Relaxed structures from a DFT study of Ge on Te's site in free-standing monolayer 2H-MoTe2

They can include metastable forms and reference structures, such as a clean host or a free molecule. Learned potentials proposed many of the starting structures, and made any amorphous part.

A slab (GeMo36Te71, charge +2), relaxed in r2SCAN+rVV10:
108
Lattice="21.2375 0 0 -10.6187 18.3922 0 0 0 20" pbc="T T F"
Te 3.604 2.039 8.15
Te -1.792 5.164 8.145
Te -8.812 17.32 8.146
Te 7.108 2.043 8.224
Te 10.615 2.041 8.243
Te 14.135 2.046 8.232
Te 17.643 2.034 8.156
Te 8.855 5.113 8.247
Te 12.381 5.109 8.244
Te 15.92 5.113 8.242
Te 1.798 5.165 8.152
Te -3.552 8.189 8.231
Te 0.002 8.177 8.249
Te 3.554 8.2 8.224
Te 7.085 8.178 8.247
Te 10.613 8.172 8.244
Te 14.149 8.179 8.247
Te -5.312 11.24 8.242
Te -1.771 11.248 8.236
Te 1.772 11.246 8.239
Te 5.305 11.239 8.242
Te 8.845 11.234 8.246
Te 12.387 11.23 8.247
Te -7.071 14.286 8.232
Te -3.534 14.3 8.236
Te -0.003 14.304 8.24
Te 3.534 14.304 8.238
Te 7.069 14.282 8.234
Te 10.618 14.297 8.246
Te 8.815 17.325 8.157
Te -1.763 17.368 8.238
Te 1.766 17.365 8.237
Te 5.301 17.365 8.238
Te 0.004 2.044 8.309
Te 5.31 5.11 8.26
Te -5.307 17.371 8.252
Mo 3.481 0.03 10
Mo 7.096 0.016 10.032
Mo 14.151 0.009 10.031
Mo 17.727 0.017 10.003
Mo 5.319 3.016 10.02
Mo 15.935 3.038 10.018
Mo 8.851 3.067 10.044
Mo 12.379 3.064 10.043
Mo 1.943 3.162 9.955
Mo 19.298 3.175 9.957
Mo -3.514 6.133 10.017
Mo -0.004 6.07 9.999
Mo 7.09 6.137 10.041
Mo 10.625 6.137 10.048
Mo 14.151 6.133 10.039
Mo 3.501 6.164 10.02
Mo -5.31 9.199 10.042
Mo -1.786 9.205 10.03
Mo 1.79 9.2 10.032
Mo 5.312 9.201 10.044
Mo 8.855 9.198 10.049
Mo 12.375 9.187 10.048
Mo -7.079 12.259 10.043
Mo -3.542 12.259 10.04
Mo 0.001 12.261 10.039
Mo 3.54 12.267 10.041
Mo 7.072 12.251 10.045
Mo 10.618 12.254 10.041
Mo -8.831 15.346 10.019
Mo -5.308 15.306 10.032
Mo -1.771 15.328 10.039
Mo 1.766 15.324 10.039
Mo 5.314 15.316 10.032
Mo 8.825 15.346 10.02
Mo 10.632 18.19 9.958
Mo 0.006 18.389 10.041
Ge -0.003 2.043 11.05
Te 3.531 2.043 11.828
Te 7.083 2.042 11.843
Te 10.616 2.039 11.843
Te 14.161 2.046 11.832
Te 17.71 2.041 11.825
Te -1.76 5.101 11.834
Te 1.765 5.101 11.825
Te 5.292 5.099 11.796
Te 8.849 5.11 11.844
Te 12.389 5.106 11.845
Te 15.939 5.102 11.808
Te 0.001 8.146 11.791
Te -3.537 8.168 11.832
Te 3.541 8.179 11.843
Te 7.078 8.174 11.845
Te 14.157 8.174 11.842
Te -5.309 11.24 11.843
Te -1.769 11.238 11.838
Te 1.769 11.237 11.837
Te 5.303 11.24 11.846
Te 8.847 11.242 11.846
Te 12.387 11.237 11.843
Te -7.082 14.309 11.834
Te -3.54 14.305 11.839
Te -0.004 14.304 11.839
Te 3.541 14.31 11.838
Te 7.081 14.305 11.834
Te 10.618 14.319 11.81
Te -8.851 17.382 11.836
Te -5.334 17.386 11.79
Te -1.771 17.371 11.837
Te 1.774 17.368 11.838
Te 5.325 17.38 11.805
Te 8.854 17.383 11.825
Te 10.613 8.172 11.855

A slab (GeMo36Te71, charge +1, net moment 1 μB), relaxed in r2SCAN+rVV10:
108
Lattice="21.2375 0 0 -10.6187 18.3922 0 0 0 20" pbc="T T F"
Te 3.601 2.04 8.158
Te 7.108 2.044 8.226
Te 14.136 2.045 8.23
Te 17.643 2.038 8.162
Te 8.855 5.112 8.246
Te 12.385 5.11 8.246
Te -1.792 5.166 8.153
Te 1.798 5.166 8.157
Te -3.549 8.195 8.229
Te 3.554 8.199 8.226
Te 7.086 8.177 8.246
Te 14.153 8.178 8.246
Te -1.769 11.249 8.238
Te 1.772 11.247 8.238
Te 8.848 11.235 8.246
Te 12.389 11.233 8.246
Te -7.068 14.287 8.23
Te -3.533 14.303 8.237
Te 3.535 14.304 8.239
Te 7.069 14.285 8.231
Te -8.813 17.324 8.153
Te 8.815 17.326 8.161
Te -1.763 17.37 8.239
Te 1.767 17.368 8.239
Te 0.005 2.046 8.316
Te 10.618 2.043 8.253
Te 5.311 5.109 8.266
Te 15.926 5.111 8.259
Te 0.003 8.178 8.258
Te 10.617 8.172 8.257
Te -5.309 11.24 8.254
Te 5.308 11.239 8.253
Te -0.001 14.305 8.25
Te 10.619 14.301 8.258
Te -5.306 17.372 8.258
Te 5.304 17.368 8.25
Mo 3.485 0.03 10.003
Mo 7.1 0.018 10.034
Mo 14.146 0.015 10.034
Mo 17.737 0.022 10.005
Mo 5.321 3.014 10.022
Mo 15.926 3.025 10.022
Mo 8.847 3.07 10.045
Mo 12.39 3.067 10.045
Mo 1.941 3.166 9.961
Mo 19.303 3.173 9.962
Mo 0 6.069 10.003
Mo 7.095 6.139 10.043
Mo 10.622 6.125 10.05
Mo 14.147 6.139 10.042
Mo -3.504 6.153 10.021
Mo 3.502 6.167 10.022
Mo -1.791 9.21 10.033
Mo 1.797 9.207 10.034
Mo 5.314 9.191 10.045
Mo 8.847 9.201 10.049
Mo 12.389 9.196 10.049
Mo 15.928 9.19 10.044
Mo 10.62 12.247 10.042
Mo -3.533 12.267 10.043
Mo 0.002 12.255 10.041
Mo 3.535 12.269 10.043
Mo 7.081 12.261 10.045
Mo 14.152 12.264 10.044
Mo -8.816 15.348 10.021
Mo -5.31 15.303 10.034
Mo -1.775 15.332 10.041
Mo 1.774 15.33 10.041
Mo 5.315 15.309 10.034
Mo 8.814 15.346 10.022
Mo 10.627 18.195 9.962
Mo 0.004 18.384 10.043
Ge 0.001 2.043 11.057
Te 3.531 2.044 11.829
Te 7.084 2.042 11.845
Te 10.618 2.041 11.837
Te 14.159 2.044 11.841
Te 17.711 2.043 11.827
Te -1.761 5.104 11.834
Te 1.766 5.104 11.829
Te 5.294 5.1 11.794
Te 8.848 5.109 11.847
Te 12.392 5.107 11.847
Te 15.943 5.102 11.8
Te 0.002 8.149 11.788
Te -3.536 8.175 11.84
Te 3.541 8.18 11.844
Te 7.08 8.173 11.847
Te 10.617 8.172 11.843
Te 14.159 8.174 11.846
Te -5.308 11.241 11.835
Te -1.768 11.24 11.841
Te 1.77 11.239 11.84
Te 5.306 11.24 11.836
Te 8.849 11.242 11.846
Te 12.389 11.24 11.846
Te -7.079 14.309 11.839
Te -3.539 14.309 11.841
Te -0.001 14.305 11.832
Te 3.542 14.31 11.84
Te 7.08 14.306 11.84
Te 10.62 14.321 11.801
Te -8.851 17.382 11.835
Te -5.331 17.386 11.789
Te -1.771 17.372 11.841
Te 1.775 17.371 11.84
Te 5.328 17.381 11.798
Te 8.854 17.382 11.828

A slab (GeMo36Te71), relaxed in r2SCAN+rVV10:
108
Lattice="21.2375 0 0 -10.6187 18.3922 0 0 0 20" pbc="T T F"
Te 3.594 2.038 8.163
Te 7.101 2.042 8.22
Te 14.137 2.041 8.221
Te 17.644 2.037 8.163
Te 8.851 5.11 8.234
Te 12.387 5.11 8.233
Te -1.791 5.16 8.162
Te 1.792 5.16 8.163
Te -3.549 8.195 8.219
Te 3.549 8.195 8.219
Te 7.082 8.176 8.234
Te 14.156 8.176 8.233
Te -5.309 11.24 8.249
Te -1.769 11.245 8.227
Te 1.77 11.245 8.228
Te 5.31 11.241 8.25
Te 8.849 11.238 8.234
Te 12.389 11.238 8.234
Te -7.066 14.288 8.22
Te -3.535 14.304 8.228
Te 0.001 14.306 8.245
Te 3.536 14.304 8.229
Te 7.067 14.288 8.221
Te -8.816 17.327 8.163
Te 8.816 17.327 8.164
Te -1.766 17.369 8.228
Te 1.767 17.368 8.229
Te -0.001 2.045 8.328
Te 10.619 2.043 8.25
Te 5.307 5.107 8.263
Te 15.932 5.107 8.264
Te 0 8.174 8.255
Te 10.619 8.175 8.251
Te 10.619 14.31 8.264
Te -5.311 17.372 8.257
Te 5.311 17.372 8.259
Mo 3.489 0.03 10.006
Mo 7.102 0.016 10.027
Mo 14.135 0.016 10.028
Mo 17.749 0.03 10.008
Mo 5.319 3.014 10.02
Mo 15.918 3.014 10.02
Mo 8.84 3.072 10.034
Mo 12.398 3.072 10.034
Mo 1.937 3.162 9.969
Mo 19.3 3.163 9.97
Mo 0 6.073 10.005
Mo 7.096 6.14 10.032
Mo 10.619 6.119 10.035
Mo 14.142 6.141 10.032
Mo -3.499 6.166 10.019
Mo 3.501 6.166 10.019
Mo -1.794 9.209 10.025
Mo 1.795 9.209 10.026
Mo 5.31 9.186 10.034
Mo 8.838 9.203 10.035
Mo 12.4 9.203 10.035
Mo 15.928 9.186 10.033
Mo 10.619 12.243 10.033
Mo -3.526 12.27 10.031
Mo 0 12.25 10.029
Mo 3.527 12.27 10.032
Mo 7.089 12.267 10.035
Mo 14.149 12.267 10.034
Mo -8.798 15.344 10.02
Mo -5.311 15.3 10.027
Mo -1.779 15.333 10.03
Mo 1.78 15.333 10.031
Mo 5.312 15.299 10.028
Mo 8.799 15.344 10.021
Mo 10.619 18.2 9.97
Mo 0 18.377 10.032
Ge 0 2.045 11.068
Te 3.534 2.042 11.832
Te 7.085 2.04 11.836
Te 10.619 2.042 11.818
Te 14.153 2.041 11.837
Te 17.704 2.043 11.833
Te -1.765 5.107 11.831
Te 1.765 5.106 11.83
Te 5.297 5.102 11.787
Te 8.848 5.109 11.834
Te 12.39 5.109 11.835
Te 15.942 5.102 11.786
Te -3.539 8.182 11.836
Te 0 8.155 11.782
Te 3.539 8.182 11.836
Te 7.079 8.174 11.834
Te 10.619 8.175 11.819
Te 14.16 8.174 11.834
Te -5.307 11.241 11.817
Te -1.767 11.24 11.83
Te 1.768 11.239 11.83
Te 5.308 11.241 11.818
Te 8.85 11.241 11.835
Te 12.389 11.241 11.834
Te -7.073 14.302 11.837
Te -3.539 14.307 11.831
Te 0 14.305 11.814
Te 3.539 14.307 11.832
Te 7.074 14.302 11.838
Te 10.619 14.321 11.787
Te -8.85 17.377 11.831
Te -5.327 17.381 11.783
Te -1.771 17.369 11.831
Te 1.771 17.369 11.832
Te 5.328 17.381 11.784
Te 8.851 17.377 11.833

A slab (GeMo36Te71), relaxed in r2SCAN+rVV10:
108
Lattice="21.2375 0 0 -10.6187 18.3922 0 0 0 20" pbc="T T F"
Te 3.598 2.037 8.157
Te 7.105 2.041 8.222
Te 14.133 2.041 8.222
Te 17.639 2.037 8.157
Te 8.853 5.111 8.241
Te 12.385 5.111 8.241
Te -1.793 5.163 8.157
Te 1.793 5.163 8.157
Te -3.55 8.198 8.222
Te 3.551 8.198 8.222
Te 7.083 8.177 8.241
Te 14.155 8.177 8.241
Te -1.769 11.247 8.234
Te 1.77 11.247 8.234
Te 8.849 11.236 8.241
Te 12.389 11.236 8.241
Te -7.064 14.284 8.223
Te -3.534 14.302 8.234
Te 3.534 14.302 8.234
Te 7.065 14.284 8.223
Te -8.814 17.323 8.157
Te 8.814 17.323 8.157
Te -1.764 17.367 8.234
Te 1.764 17.367 8.234
Te 0 2.044 8.314
Te 10.619 2.043 8.258
Te 5.31 5.109 8.265
Te 15.928 5.109 8.265
Te 0 8.178 8.258
Te 10.619 8.174 8.263
Te -5.309 11.24 8.258
Te 5.309 11.24 8.258
Te 0 14.305 8.254
Te 10.619 14.305 8.265
Te -5.306 17.369 8.258
Te 5.306 17.369 8.258
Mo 3.489 0.029 10
Mo 7.103 0.016 10.03
Mo 14.134 0.016 10.03
Mo 17.749 0.03 10.001
Mo 5.32 3.013 10.018
Mo 15.918 3.013 10.018
Mo 8.839 3.072 10.041
Mo 12.399 3.072 10.041
Mo 1.936 3.161 9.959
Mo 19.301 3.162 9.959
Mo 0 6.073 10
Mo 7.097 6.141 10.039
Mo 10.619 6.117 10.045
Mo 14.141 6.141 10.039
Mo -3.499 6.167 10.018
Mo 3.5 6.166 10.018
Mo -1.796 9.209 10.03
Mo 1.796 9.209 10.03
Mo 5.31 9.184 10.041
Mo 8.837 9.203 10.045
Mo 12.4 9.203 10.045
Mo 15.928 9.184 10.041
Mo 0 12.249 10.038
Mo 10.619 12.241 10.039
Mo -3.525 12.27 10.039
Mo 3.526 12.27 10.039
Mo 7.09 12.267 10.041
Mo 14.148 12.267 10.041
Mo -8.798 15.344 10.018
Mo -5.311 15.298 10.03
Mo -1.781 15.333 10.038
Mo 1.781 15.333 10.038
Mo 5.311 15.298 10.03
Mo 8.798 15.344 10.018
Mo 10.619 18.2 9.96
Mo 0 18.376 10.039
Ge 0 2.044 11.056
Te 3.529 2.041 11.825
Te 7.081 2.04 11.84
Te 10.619 2.041 11.824
Te 14.157 2.041 11.84
Te 17.708 2.042 11.825
Te -1.763 5.102 11.825
Te 1.763 5.102 11.824
Te 5.293 5.099 11.787
Te 8.846 5.108 11.843
Te 12.391 5.108 11.843
Te 15.945 5.1 11.787
Te -3.537 8.178 11.84
Te 0 8.15 11.782
Te 3.538 8.177 11.84
Te 7.077 8.172 11.843
Te 10.619 8.174 11.829
Te 14.161 8.172 11.843
Te -5.307 11.241 11.824
Te -1.768 11.237 11.838
Te 1.768 11.237 11.838
Te 5.308 11.241 11.824
Te 8.85 11.243 11.843
Te 12.388 11.243 11.843
Te -7.075 14.305 11.84
Te -3.541 14.308 11.838
Te 0 14.305 11.821
Te 3.541 14.308 11.838
Te 7.076 14.305 11.84
Te 10.619 14.324 11.787
Te -8.852 17.38 11.825
Te -5.331 17.383 11.782
Te -1.773 17.37 11.838
Te 1.773 17.37 11.838
Te 5.331 17.383 11.782
Te 8.852 17.38 11.825

A slab (GeMo36Te71, charge -1, net moment 1 μB), relaxed in r2SCAN+rVV10:
108
Lattice="21.2375 0 0 -10.6187 18.3922 0 0 0 20" pbc="T T F"
Te 0.001 2.046 8.195
Te 3.558 2.032 8.189
Te 7.081 2.04 8.22
Te 10.619 2.043 8.227
Te 14.157 2.041 8.221
Te 17.68 2.032 8.19
Te -1.767 5.133 8.19
Te 1.771 5.135 8.188
Te 5.303 5.105 8.228
Te 8.847 5.106 8.222
Te 12.392 5.106 8.222
Te 15.938 5.104 8.228
Te -3.538 8.179 8.219
Te 0.001 8.183 8.219
Te 3.54 8.18 8.22
Te 7.077 8.173 8.222
Te 10.62 8.173 8.225
Te 14.162 8.173 8.222
Te -5.31 11.24 8.226
Te -1.77 11.244 8.22
Te 1.77 11.244 8.22
Te 5.309 11.24 8.227
Te 8.848 11.241 8.222
Te 12.388 11.241 8.222
Te -7.077 14.302 8.22
Te -3.539 14.305 8.22
Te -0.001 14.307 8.223
Te 3.537 14.304 8.221
Te 7.074 14.303 8.221
Te 10.617 14.313 8.229
Te -8.831 17.358 8.189
Te -5.306 17.367 8.221
Te -1.769 17.369 8.221
Te 1.769 17.37 8.221
Te 5.304 17.367 8.222
Te 8.829 17.36 8.191
Mo 3.537 0 10.002
Mo 7.084 -0.001 10.015
Mo 14.153 0 10.016
Mo 17.698 0.002 10.003
Mo 5.305 3.05 10.01
Mo 15.933 3.05 10.01
Mo 1.796 3.083 9.96
Mo 8.845 3.064 10.018
Mo 12.393 3.063 10.018
Mo 19.444 3.079 9.962
Mo -3.523 6.137 10.009
Mo 0.002 6.133 10.002
Mo 3.525 6.138 10.01
Mo 7.081 6.131 10.016
Mo 10.619 6.124 10.016
Mo 14.159 6.13 10.015
Mo -5.306 9.194 10.017
Mo -1.772 9.204 10.014
Mo 1.774 9.204 10.014
Mo 5.308 9.193 10.018
Mo 8.846 9.197 10.016
Mo 12.393 9.197 10.015
Mo -7.081 12.264 10.018
Mo -3.537 12.265 10.016
Mo 0 12.262 10.015
Mo 3.535 12.264 10.017
Mo 7.08 12.263 10.018
Mo 10.618 12.259 10.016
Mo -8.838 15.337 10.01
Mo -5.308 15.32 10.015
Mo -1.772 15.328 10.016
Mo 1.77 15.327 10.016
Mo 5.304 15.321 10.015
Mo 8.835 15.337 10.01
Mo -0.001 18.387 10.017
Mo 10.619 18.366 9.961
Ge 0.002 2.045 11.439
Te 3.498 2.042 11.797
Te 7.069 2.041 11.811
Te 10.619 2.042 11.808
Te 14.168 2.042 11.811
Te 17.739 2.042 11.799
Te -1.746 5.078 11.796
Te 1.749 5.079 11.797
Te 5.296 5.101 11.797
Te 8.846 5.107 11.811
Te 12.393 5.107 11.81
Te 15.944 5.102 11.797
Te -3.532 8.169 11.81
Te 0.001 8.169 11.8
Te 3.534 8.169 11.811
Te 7.078 8.171 11.811
Te 10.62 8.172 11.805
Te 14.162 8.172 11.81
Te -5.309 11.24 11.808
Te -1.769 11.241 11.81
Te 1.768 11.241 11.811
Te 5.308 11.24 11.808
Te 8.849 11.241 11.811
Te 12.387 11.241 11.81
Te -7.083 14.313 11.811
Te -3.541 14.307 11.811
Te -0.001 14.306 11.807
Te 3.538 14.306 11.812
Te 7.081 14.313 11.811
Te 10.617 14.32 11.798
Te -8.869 17.406 11.797
Te -5.319 17.374 11.799
Te -1.772 17.37 11.811
Te 1.771 17.37 11.811
Te 5.317 17.374 11.801
Te 8.868 17.407 11.796

A slab (GeMo36Te71, charge -1, net moment 1 μB), relaxed in r2SCAN+rVV10:
108
Lattice="21.2375 0 0 -10.6187 18.3922 0 0 0 20" pbc="T T F"
Te 1.802 5.21 8.138
Te 8.773 17.29 8.135
Te 3.596 2.03 8.197
Te 7.098 2.042 8.247
Te 14.139 2.038 8.236
Te 17.657 2.026 8.173
Te -1.775 5.151 8.173
Te -3.545 8.192 8.237
Te 3.551 8.223 8.228
Te -1.771 11.248 8.246
Te 1.763 11.255 8.244
Te -7.07 14.291 8.247
Te 3.522 14.301 8.244
Te 7.042 14.269 8.229
Te -8.81 17.333 8.201
Te -5.275 17.351 8.239
Te 1.761 17.365 8.245
Te 0.044 2.017 8.35
Te 10.621 2.043 8.271
Te 5.301 5.124 8.276
Te 8.851 5.11 8.258
Te 12.39 5.108 8.258
Te 15.941 5.101 8.281
Te -0.001 8.187 8.271
Te 7.082 8.18 8.256
Te 10.621 8.173 8.277
Te 14.159 8.173 8.258
Te -5.309 11.237 8.272
Te 5.3 11.244 8.265
Te 8.846 11.235 8.257
Te 12.388 11.238 8.259
Te -3.533 14.298 8.253
Te -0.003 14.305 8.264
Te 10.601 14.307 8.277
Te -1.76 17.366 8.251
Te 5.296 17.362 8.271
Mo 14.127 0.012 10.042
Mo 17.745 0.009 10.01
Mo 5.321 3.04 10.032
Mo 15.928 3.003 10.029
Mo 19.328 3.145 9.965
Mo 1.954 3.266 9.975
Mo 0.015 6.083 10.01
Mo -3.486 6.16 10.029
Mo 3.498 6.205 10.027
Mo -1.796 9.215 10.043
Mo 1.796 9.224 10.04
Mo -0.004 12.254 10.05
Mo 3.518 12.273 10.05
Mo -8.821 15.331 10.033
Mo -5.3 15.313 10.044
Mo 1.774 15.332 10.05
Mo 5.297 15.288 10.041
Mo 8.762 15.327 10.028
Mo 10.527 18.132 9.975
Mo -7.039 18.376 10.014
Mo -3.522 18.388 10.044
Mo 8.846 3.07 10.054
Mo 12.404 3.068 10.054
Mo 7.092 6.144 10.05
Mo 10.621 6.117 10.058
Mo 14.15 6.135 10.052
Mo 5.307 9.2 10.051
Mo 8.839 9.202 10.057
Mo 12.402 9.201 10.059
Mo 15.933 9.181 10.054
Mo 10.613 12.245 10.051
Mo -3.525 12.263 10.053
Mo 7.074 12.26 10.051
Mo 14.153 12.263 10.055
Mo -1.774 15.328 10.051
Mo 0.005 18.377 10.052
Ge 0.067 2.004 11.034
Te 3.525 2.03 11.815
Te 7.073 2.041 11.843
Te 10.622 2.041 11.837
Te 17.733 2.029 11.827
Te -1.74 5.083 11.828
Te 5.283 5.116 11.799
Te 15.959 5.09 11.795
Te 0.001 8.158 11.79
Te 10.62 8.173 11.84
Te -5.307 11.238 11.838
Te 5.298 11.245 11.838
Te -7.082 14.313 11.845
Te -3.539 14.304 11.847
Te -0.002 14.305 11.837
Te 10.599 14.326 11.8
Te -8.845 17.396 11.811
Te -5.301 17.366 11.829
Te -1.768 17.369 11.847
Te 5.322 17.376 11.79
Te 14.165 2.037 11.851
Te 8.843 5.108 11.852
Te 12.396 5.106 11.853
Te 1.778 5.151 11.862
Te -3.531 8.17 11.851
Te 3.539 8.202 11.854
Te 7.075 8.176 11.85
Te 14.165 8.168 11.854
Te -1.768 11.238 11.852
Te 1.762 11.245 11.85
Te 8.845 11.243 11.851
Te 12.386 11.245 11.853
Te 3.53 14.307 11.851
Te 7.054 14.291 11.854
Te 8.813 17.342 11.865
Te 1.771 17.368 11.851

A slab (GeMo36Te71, charge -1, net moment 3 μB), relaxed in r2SCAN+rVV10:
108
Lattice="21.2375 0 0 -10.6187 18.3922 0 0 0 20" pbc="T T F"
Te 1.789 5.253 8.093
Te 8.733 17.282 8.097
Te 7.081 2.035 8.239
Te 10.618 2.044 8.248
Te 14.136 2.041 8.232
Te 17.653 2.024 8.184
Te 8.841 5.106 8.249
Te 12.386 5.111 8.244
Te -1.777 5.157 8.182
Te -3.55 8.195 8.231
Te 3.551 8.22 8.23
Te 7.079 8.181 8.241
Te 14.155 8.176 8.245
Te -1.77 11.249 8.234
Te 5.299 11.246 8.246
Te 8.843 11.237 8.243
Te 1.764 11.255 8.234
Te -7.072 14.307 8.242
Te -3.53 14.291 8.246
Te 0.001 14.304 8.243
Te 3.523 14.302 8.235
Te 7.045 14.272 8.233
Te -5.224 17.32 8.152
Te -1.753 17.368 8.245
Te 1.762 17.365 8.234
Te 3.543 2.017 8.259
Te 5.292 5.122 8.252
Te 15.938 5.102 8.269
Te -0.009 8.199 8.257
Te 10.618 8.175 8.253
Te -5.312 11.241 8.25
Te 12.386 11.249 8.252
Te 10.598 14.314 8.257
Te -8.825 17.38 8.263
Te 5.284 17.365 8.26
Te 0.035 2.022 8.357
Mo 14.122 0.011 10.035
Mo 15.919 3.013 10.027
Mo 5.328 3.066 10.025
Mo 8.845 3.055 10.038
Mo 12.39 3.069 10.04
Mo 19.33 3.145 9.967
Mo 1.882 3.383 9.978
Mo 0.024 6.109 10.008
Mo 7.073 6.146 10.036
Mo 10.617 6.125 10.04
Mo 14.148 6.136 10.039
Mo -3.499 6.165 10.026
Mo 3.496 6.186 10.021
Mo -1.798 9.221 10.034
Mo 1.784 9.226 10.031
Mo 5.314 9.209 10.039
Mo 8.842 9.2 10.041
Mo 12.392 9.201 10.042
Mo 15.925 9.193 10.041
Mo -7.074 12.27 10.041
Mo -3.53 12.253 10.039
Mo -0.002 12.261 10.037
Mo 3.523 12.27 10.039
Mo 7.069 12.25 10.041
Mo 10.601 12.259 10.04
Mo -8.839 15.31 10.029
Mo -5.289 15.338 10.034
Mo -1.762 15.322 10.036
Mo 1.768 15.328 10.037
Mo 5.29 15.298 10.034
Mo 8.778 15.337 10.025
Mo 10.399 18.135 9.98
Mo -6.877 18.277 10.014
Mo -3.539 18.368 10.032
Mo 0.012 18.388 10.038
Mo 7.11 18.382 10.012
Ge 0.079 1.999 11.039
Te 3.483 2.018 11.747
Te -8.854 17.434 11.749
Te 7.065 2.034 11.827
Te 10.616 2.043 11.83
Te 14.152 2.041 11.84
Te 17.723 2.028 11.82
Te -1.743 5.096 11.818
Te 5.282 5.117 11.805
Te 8.836 5.105 11.827
Te 12.388 5.11 11.836
Te 15.949 5.097 11.795
Te -3.54 8.18 11.839
Te -0.007 8.177 11.792
Te 3.541 8.204 11.833
Te 7.076 8.177 11.836
Te 10.617 8.174 11.829
Te 14.157 8.173 11.837
Te -5.31 11.241 11.832
Te -1.768 11.244 11.84
Te 1.762 11.248 11.838
Te 5.297 11.245 11.833
Te 8.843 11.239 11.839
Te 12.385 11.251 11.83
Te -7.078 14.322 11.83
Te -3.533 14.296 11.827
Te 0 14.304 11.831
Te 3.527 14.305 11.839
Te 7.053 14.287 11.836
Te 10.597 14.325 11.809
Te -1.759 17.369 11.826
Te 1.765 17.366 11.84
Te 5.303 17.375 11.795
Te 1.769 5.196 11.904
Te -5.242 17.332 11.901
Te 8.773 17.328 11.907

A slab (GeMo36Te71, charge -1, net moment 1 μB), relaxed in HSE06:
108
Lattice="21.0747 0 0 -10.5374 18.2512 0 0 0 20" pbc="T T F"
Te 0 2.028 8.188
Te 3.54 2.016 8.183
Te 7.034 2.024 8.232
Te 10.538 2.026 8.248
Te 14.041 2.024 8.232
Te 17.535 2.016 8.183
Te -1.759 5.1 8.183
Te 1.76 5.1 8.183
Te 5.266 5.068 8.239
Te 8.782 5.069 8.244
Te 12.294 5.069 8.244
Te 15.809 5.068 8.239
Te -3.513 8.122 8.232
Te 0 8.125 8.23
Te 3.514 8.122 8.232
Te 7.024 8.113 8.244
Te 14.051 8.113 8.244
Te -5.267 11.155 8.248
Te -1.755 11.16 8.238
Te 1.756 11.16 8.238
Te 5.268 11.155 8.248
Te 8.78 11.154 8.245
Te 12.295 11.154 8.244
Te -7.017 14.19 8.232
Te -3.507 14.193 8.238
Te 0 14.196 8.244
Te 3.507 14.193 8.238
Te 7.017 14.19 8.232
Te 10.538 14.199 8.239
Te -8.756 17.22 8.183
Te -5.257 17.231 8.23
Te -1.751 17.234 8.238
Te 1.752 17.234 8.238
Te 5.258 17.231 8.23
Te 8.757 17.22 8.183
Te 10.538 8.112 8.253
Mo 1.786 3.06 9.942
Mo 19.289 3.059 9.942
Mo 10.538 18.217 9.942
Mo 3.509 0.002 9.992
Mo 7.033 0 10.02
Mo 14.042 0 10.02
Mo 17.566 0.002 9.993
Mo 5.266 3.023 10.007
Mo 8.777 3.04 10.03
Mo 12.298 3.04 10.03
Mo 15.809 3.024 10.007
Mo -3.495 6.091 10.007
Mo 0 6.081 9.992
Mo 3.495 6.091 10.007
Mo 7.025 6.084 10.027
Mo 10.538 6.079 10.033
Mo 14.05 6.084 10.027
Mo -5.265 9.123 10.03
Mo -1.759 9.133 10.02
Mo 1.76 9.133 10.02
Mo 5.266 9.123 10.03
Mo 8.777 9.128 10.033
Mo 12.298 9.128 10.033
Mo -7.025 12.172 10.03
Mo -3.507 12.171 10.029
Mo 0 12.167 10.029
Mo 3.507 12.171 10.029
Mo 7.026 12.172 10.03
Mo 10.538 12.168 10.027
Mo -8.766 15.221 10.007
Mo -5.264 15.203 10.02
Mo -1.757 15.21 10.029
Mo 1.757 15.21 10.029
Mo 5.265 15.203 10.02
Mo 8.766 15.221 10.007
Mo 0 18.245 10.029
Ge 0 2.028 11.426
Te 3.468 2.027 11.779
Te 7.01 2.025 11.809
Te 10.538 2.026 11.813
Te 14.065 2.025 11.809
Te 17.608 2.027 11.779
Te -1.732 5.032 11.779
Te 1.733 5.032 11.779
Te 5.248 5.058 11.79
Te 8.775 5.067 11.817
Te 12.3 5.067 11.817
Te 15.827 5.058 11.79
Te -3.502 8.101 11.809
Te 0 8.096 11.791
Te 3.503 8.101 11.809
Te 7.019 8.108 11.817
Te 10.538 8.112 11.816
Te 14.056 8.108 11.817
Te -5.267 11.155 11.813
Te -1.754 11.151 11.815
Te 1.755 11.151 11.815
Te 5.267 11.155 11.813
Te 8.782 11.161 11.817
Te 12.293 11.161 11.817
Te -7.029 14.21 11.809
Te -3.514 14.199 11.815
Te 0 14.196 11.813
Te 3.515 14.199 11.815
Te 7.03 14.21 11.809
Te 10.538 14.22 11.79
Te -5.282 17.246 11.791
Te -1.76 17.238 11.815
Te 1.76 17.238 11.815
Te 5.283 17.246 11.791
Te -8.802 17.277 11.779
Te 8.803 17.278 11.779
